Relaxed surfaces of RuOs3 (P63/mmc)

Miller indices refer to the conventional cell with roughly a = 5.5 Å, c = 4.3 Å. A slab's termination, or an adsorbate's site, needn't be the most stable one. Unless it was free, the lattice is the bulk crystal's, which may come from another functional.

A (0001) slab (18 Os and 6 Ru atoms), relaxed in r2SCAN:
24
Lattice="5.4544 0 0 -2.7272 4.7237 0 0 0 25.1913" pbc="T T F"
Os 1.332 0.769 7.285
Os 4.123 0.769 7.285
Ru 0 3.149 7.281
Os 2.727 3.186 7.285
Os 0 1.577 9.348
Os -1.361 3.935 9.348
Os 1.361 3.935 9.348
Ru 2.727 1.575 9.369
Os 1.361 0.786 11.504
Os 4.093 0.786 11.504
Ru 0 3.149 11.5
Os 2.727 3.152 11.504
Os 0 1.572 13.688
Ru 2.727 1.575 13.691
Os -1.366 3.938 13.688
Os 1.366 3.938 13.688
Os 1.366 0.789 15.843
Os 4.088 0.789 15.843
Ru 0 3.149 15.822
Os 2.727 3.146 15.843
Os 0 1.538 17.906
Ru 2.727 1.575 17.91
Os -1.396 3.955 17.906
Os 1.396 3.955 17.906

A (10-10) slab (18 Os and 6 Ru atoms), relaxed in r2SCAN:
24
Lattice="4.3085 0 0 0 5.4544 0 0 0 27.0165" pbc="T T F"
Ru 3.231 0 7.316
Os 3.231 2.727 7.342
Os 1.077 1.367 7.986
Os 1.077 4.087 7.986
Os 3.231 1.345 9.559
Os 3.231 4.109 9.559
Ru 1.077 0 10.35
Os 1.077 2.727 10.336
Os 3.231 0 11.94
Ru 3.231 2.727 11.941
Os 1.077 1.366 12.721
Os 1.077 4.088 12.721
Os 3.231 1.366 14.295
Os 3.231 4.088 14.295
Os 1.077 0 15.077
Ru 1.077 2.727 15.076
Ru 3.231 0 16.667
Os 3.231 2.727 16.68
Os 1.077 1.345 17.457
Os 1.077 4.109 17.457
Os 3.231 1.367 19.03
Os 3.231 4.087 19.03
Ru 1.077 0 19.701
Os 1.077 2.727 19.675

A (20-21) slab (30 Os and 10 Ru atoms), relaxed in r2SCAN:
40
Lattice="5.4544 0 0 2.7272 9.8268 0 0 0 23.0519" pbc="T T F"
Ru 2.727 3.976 7.3
Os 5.454 4.02 7.333
Os 4.082 8.887 7.324
Os 6.826 8.887 7.324
Os 2.728 1.259 7.597
Ru 5.456 1.309 7.582
Os 4.092 6.212 7.603
Os 6.818 6.212 7.602
Os 1.368 2.841 9.248
Os 4.087 2.841 9.248
Ru 2.728 7.751 9.298
Os 5.455 7.756 9.265
Os 1.35 0.194 9.6
Os 4.104 0.194 9.6
Os 2.728 5.106 9.596
Ru 5.454 5.119 9.612
Os 2.727 1.696 11.343
Ru 5.454 1.695 11.354
Os 4.087 6.608 11.365
Os 6.822 6.609 11.365
Os 1.367 3.963 11.687
Os 4.087 3.962 11.687
Os 2.727 8.875 11.709
Ru 5.454 8.876 11.698
Ru 5.455 5.452 13.44
Os 1.377 0.55 13.452
Os 4.077 0.55 13.452
Os 2.727 5.465 13.456
Ru 2.727 2.82 13.754
Os 5.454 2.815 13.787
Os 4.086 7.73 13.804
Os 6.822 7.73 13.804
Os 1.362 4.359 15.449
Os 4.091 4.359 15.45
Os 2.726 9.312 15.455
Ru 5.453 9.262 15.47
Os 1.372 1.684 15.728
Os 4.083 1.684 15.728
Os 5.455 6.551 15.719
Ru 2.727 6.595 15.752
